Relaxed surfaces of GeSeTeO6 (P213)

Miller indices refer to the conventional cell with roughly a = 7.9 Å. A slab's termination, or an adsorbate's site, needn't be the most stable one. Unless it was free, the lattice is the bulk crystal's, which may come from another functional.

A (100) slab (8 Ge, 48 O, 8 Se and 8 Te atoms), relaxed in r2SCAN+rVV10:
72
Lattice="7.8698 0 0 0 7.8698 0 0 0 30.0851" pbc="T T F"
Te 2.224 2.217 7.382
O 3.432 3.878 7.402
O 0.721 3.564 7.485
O 1.125 0.498 7.799
Se 1.334 5.219 7.862
O 7.797 6.004 8.451
Ge 0.019 0.004 9.081
O 2.936 2.181 9.12
O 5.555 3.445 9.236
Ge 3.781 3.949 9.183
O 4.322 5.796 9.241
O 6.041 7.719 9.278
O 2.001 4.823 9.375
O 7.702 1.784 9.531
Se 5.362 6.525 10.348
Te 6.349 2.453 10.625
O 0.52 7.437 10.749
O 3.667 3.772 11.071
O 4.23 7.611 11.09
O 7.535 3.777 11.293
Te 1.623 6.277 11.744
Se 2.596 2.601 11.754
O 3.799 1.898 12.764
O 2.199 7.704 12.843
O 1.886 3.663 12.908
O 0.261 5.744 12.946
Ge 4.041 0.018 12.993
O 5.904 0.283 13.121
Ge 7.862 3.906 13.122
O 4.242 6.047 13.209
O 7.758 2.016 13.337
O 6.04 4.022 13.462
Se 6.572 1.293 14.351
Te 5.313 5.338 14.583
O 3.917 0.275 14.85
O 0.295 4.046 15.015
O 7.575 0.111 15.07
O 3.953 4.21 15.235
Te 2.557 1.403 15.503
Se 1.298 5.228 15.734
O 1.83 0.087 16.623
O 0.112 5.951 16.748
O 3.628 2.112 16.876
O 1.965 4.217 16.965
Ge 0.008 7.841 16.963
O 7.609 1.809 17.139
Ge 3.828 3.953 17.092
O 5.671 3.769 17.242
O 5.983 7.598 17.177
O 4.07 5.833 17.321
Te 6.247 2.342 18.341
Se 5.274 6.536 18.331
O 0.335 7.711 18.792
O 3.64 3.676 18.995
O 4.202 7.706 19.014
O 7.35 3.502 19.336
Te 1.52 6.388 19.46
Se 2.508 2.59 19.737
O 0.168 5.719 20.554
O 5.869 0.888 20.71
O 3.548 1.861 20.844
O 1.829 3.784 20.807
O 2.315 7.38 20.849
Ge 4.089 0.014 20.902
Ge 7.851 3.939 21.004
O 4.934 6.116 20.965
O 0.073 2.069 21.634
Se 6.536 1.284 22.223
O 6.745 4.432 22.286
O 7.149 7.499 22.6
Te 5.646 6.151 22.703
O 4.438 7.813 22.683

A (111) slab (12 Ge, 72 O, 12 Se and 12 Te atoms), relaxed in r2SCAN+rVV10 with the first 57 atoms held:
108
Lattice="11.1296 0 0 5.5648 9.6385 0 0 0 29.8318" pbc="T T F"
O 9.769 2.735 11.448
O 15.006 7.092 11.448
O 8.614 9.449 11.448
O 12.399 2.598 11.674
O 7.18 7.24 11.674
O 13.81 9.439 11.674
Te 4.79 0.448 11.782
Te 8.347 3.924 11.782
Te 3.558 5.267 11.782
Se 12.065 2.673 13.356
Se 7.412 7.492 13.356
Se 13.912 9.112 13.356
O 4.471 0.741 13.615
O 8.252 3.501 13.615
O 3.971 5.396 13.615
O 9.677 0.51 13.679
O 1.168 1.003 13.679
O 5.85 8.126 13.679
O 7.119 0.568 13.845
O 2.498 3.189 13.845
O 7.078 5.881 13.845
O 12.456 5.55 14.05
O 9.708 5.715 14.05
O 11.225 8.012 14.05
Ge 0 0 14.797
Ge 5.627 0.036 14.899
Se 5.565 3.213 14.883
Ge 2.782 4.748 14.899
Ge 8.285 4.855 14.899
Te 11.13 6.426 15.06
O 10.863 1.527 15.837
O 5.667 1.736 15.752
O 4.235 3.863 15.752
O 6.793 4.039 15.752
O 15.505 8.644 15.837
O 7.021 9.106 15.837
O 9.441 3.879 15.992
O 14.179 6.237 15.992
O 9.769 9.161 15.992
O 12.744 4.028 16.217
O 8.245 6.226 16.217
O 12.399 9.023 16.217
Te 2.782 0.711 16.326
Te 9.122 2.054 16.326
Te 4.79 6.873 16.326
Se 12.977 4.279 17.899
Se 8.347 5.899 17.899
Se 12.065 9.099 17.899
O 2.687 0.288 18.158
O 9.536 2.183 18.158
O 11.414 4.913 18.223
O 9.677 6.935 18.223
O 4.471 7.167 18.158
O 12.297 7.429 18.223
O 12.642 2.668 18.389
O 7.119 6.994 18.389
O 13.627 9.615 18.389
O 6.585 0.564 7.053
O 2.761 3.654 7.053
O 7.349 5.421 7.053
Se 7.14 0.94 8.496
Se 2.809 2.985 8.496
Se 6.745 5.714 8.496
O 5.702 1.586 9.319
O 4.087 3.908 9.319
O 12.508 3.913 9.31
O 6.906 4.145 9.319
O 8.264 6.489 9.31
O 12.617 8.876 9.31
O 11.108 1.617 9.453
O 6.976 8.848 9.453
O 15.305 8.812 9.453
Se 11.13 6.426 9.804
Ge 5.565 3.213 10.289
Te 0 0 10.436
Ge 11.27 3.199 10.381
Ge 8.265 7.918 10.381
Ge 13.854 8.16 10.381
O 10.673 4.993 10.674
O 12.599 6.747 10.674
O 10.117 7.538 10.674
O 4.369 2.231 11.4
O 7.013 2.668 11.4
O 5.313 4.739 11.4
O 6.624 1.989 19.076
O 3.976 2.907 19.076
O 6.095 4.742 19.076
Ge 2.713 1.569 19.417
Ge 8.414 1.565 19.417
Ge 11.13 6.426 19.401
Ge 5.567 6.504 19.417
Se 0 0 19.507
Te 5.565 3.213 20.097
O 9.824 5.48 20.327
O 12.601 5.768 20.327
O 10.963 8.029 20.327
O 9.738 0.587 20.35
O 1.204 0.912 20.35
O 5.753 8.14 20.35
O 3.883 0.898 20.594
O 8.411 2.914 20.594
O 4.401 5.827 20.594
Te 9.87 3.954 21.494
Te 13.9 6.571 21.494
Te 9.619 8.752 21.494
O 8.816 4.62 22.757
O 13.85 5.325 22.757
O 10.722 9.332 22.757

A (110) slab (8 Ge, 48 O, 8 Se and 8 Te atoms), relaxed in r2SCAN+rVV10 with the first 28 atoms held:
72
Lattice="7.8698 0 0 0 11.1296 0 0 0 27.6023" pbc="T T F"
Te 5.354 0 11.635
O 2.132 2.877 12.143
Ge 3.979 2.844 12.41
Te 6.451 6.34 12.41
Se 1.306 10.194 12.41
O 5.738 8.08 12.505
Ge 3.891 8.347 12.472
O 2.01 8.632 12.512
O 5.86 2.884 12.695
Se 2.629 5.565 13.345
O 3.806 4.337 13.578
O 0.129 9.962 13.638
O 7.748 6.659 13.736
O 3.661 6.895 13.679
O 7.596 1.452 13.923
O 3.813 1.688 13.866
O 7.74 4.01 14.025
O 4.064 9.515 13.964
Se 6.564 2.782 14.257
O 1.925 5.463 14.908
Ge 7.826 0 15.13
O 1.803 0.267 15.097
O 5.945 10.845 15.09
Te 2.516 2.007 15.192
Ge 0.044 5.503 15.192
Se 5.241 9.282 15.192
O 6.067 5.47 15.459
Te 1.419 8.347 15.968
O 6.522 8.403 6.557
Se 6.666 8.305 8.128
O 7.819 6.981 8.337
O 4.163 7.116 8.332
O 0.175 9.838 8.323
O 4.336 3.624 8.357
Te 2.787 7.422 9.428
O 6.13 5.253 9.5
O 1.855 5.672 9.497
Se 5.366 3.623 9.586
Ge 0.034 5.69 9.653
Ge 7.843 10.883 9.658
O 6.101 0.08 9.883
O 0.879 1.192 10.086
Te 1.824 2.922 10.241
O 0.243 3.916 10.338
O 4.211 3.995 10.95
O 7.744 6.737 11.108
O 3.683 7.12 11.116
O 0.233 9.83 11.113
O 4.152 1.372 11.241
O 4.082 9.801 11.284
O 0.147 9.676 16.318
O 0.217 6.975 16.361
O 7.618 1.227 16.486
O 3.809 1.61 16.495
O 4.168 9.647 16.49
O 0.276 4.353 16.652
O 4.178 4.432 17.264
Te 5.759 5.425 17.362
O 4.813 7.156 17.517
O 2.166 8.267 17.719
Ge 3.969 2.657 17.949
Ge 3.908 8.594 17.945
Se 1.431 4.724 18.016
O 5.79 2.675 18.105
O 2.195 3.094 18.102
Te 6.721 0.925 18.175
O 0.401 4.723 19.246
O 0.228 1.232 19.27
O 3.884 1.366 19.265
O 4.11 9.638 19.279
Se 2.731 0.042 19.475
O 2.588 11.074 21.046

A (201) slab (12 Ge, 72 O, 12 Se and 12 Te atoms), relaxed in r2SCAN+rVV10 with the first 42 atoms held:
108
Lattice="7.8698 0 0 0 17.5974 0 0 0 26.6432" pbc="T T F"
O 0.129 1.92 11.336
Te 6.451 15.693 11.317
O 0.256 10.466 11.38
O 4.191 10.651 11.744
O 4.064 1.599 11.787
Te 2.516 5.424 11.807
O 2.132 12.324 12.158
O 1.803 3.743 12.267
O 3.661 16.621 12.346
O 5.945 3.217 12.435
Ge 7.826 3.5 12.383
Ge 3.979 12.377 12.422
Se 2.629 15.254 12.449
O 0.273 8.054 12.461
O 7.748 16.415 12.474
Te 5.354 9.433 12.586
O 4.056 8.074 12.703
O 5.86 12.505 12.68
Se 5.241 1.767 13.026
O 3.806 14.162 13.058
O 3.679 5.481 13.286
O 7.614 5.078 13.357
Se 1.306 8.791 13.617
O 7.74 13.994 13.585
O 0.122 2.484 13.94
O 1.925 15.651 13.963
Te 1.419 1.125 14.057
O 4.208 2.505 14.182
O 2.01 7.341 14.208
O 3.813 11.741 14.169
Se 6.564 12.902 14.194
Ge 0.044 15.779 14.221
Ge 3.891 7.059 14.26
O 7.596 11.535 14.298
O 5.738 6.816 14.376
O 6.067 15.832 14.485
Te 6.451 5.135 14.836
O 0.129 8.959 14.856
O 0.256 17.505 14.899
O 4.191 0.093 15.264
O 4.064 8.638 15.307
Te 2.516 12.463 15.326
O 5.508 1.508 6.825
O 3.891 15.092 7.103
Te 2.649 15.939 8.029
O 4.1 3.653 8.088
O 1.371 14.285 8.101
O 4.112 11.912 8.308
Te 5.429 2.056 8.501
Se 2.451 7.964 8.459
O 3.894 8.617 8.616
O 6.157 13.633 8.623
O 0.277 1.128 8.843
O 2.739 6.207 8.934
Ge 7.8 14.123 9.026
O 3.989 0.94 9.111
Ge 4.088 5.043 9.066
O 5.759 5.717 9.132
Se 5.221 12.203 9.423
O 3.506 15.941 9.778
O 1.611 8.798 9.876
O 7.667 15.674 9.87
Se 1.26 1.735 9.987
O 7.735 7.008 10.034
O 0.251 12.958 10.359
Te 1.545 11.613 10.544
O 1.986 0.32 10.736
O 7.551 4.562 10.736
Se 6.557 5.937 10.676
O 4.237 13.038 10.651
Ge 3.801 17.562 10.66
O 3.885 4.628 10.783
Ge 0.037 8.704 10.807
O 5.682 17.321 10.828
O 6.088 8.829 10.909
O 2.154 1.729 15.734
Ge 3.972 1.854 15.836
O 1.747 10.834 15.816
O 7.82 5.93 15.86
O 3.616 5.996 15.908
O 5.921 10.239 15.907
Se 2.622 4.622 15.968
Ge 7.736 10.593 15.983
O 0.302 15.118 15.992
Te 5.48 16.543 16.099
O 4.186 15.198 16.284
O 3.8 3.551 16.609
Se 5.195 8.824 16.657
O 5.546 1.761 16.767
O 3.732 12.481 16.773
O 7.441 12.215 16.865
Se 1.286 15.952 17.22
O 1.824 4.841 17.512
O 0.054 9.618 17.533
Ge 0.154 5.515 17.577
Ge 3.865 14.033 17.617
O 6.674 4.351 17.709
O 4.212 9.43 17.8
O 7.829 1.942 18.028
O 2.223 14.523 18.021
Te 1.494 8.502 18.142
Se 6.386 2.595 18.185
O 0.177 16.244 18.335
O 5.306 13.871 18.542
O 0.165 6.905 18.555
Te 6.584 12.217 18.614
O 7.826 13.064 19.541
O 1.573 9.051 19.818
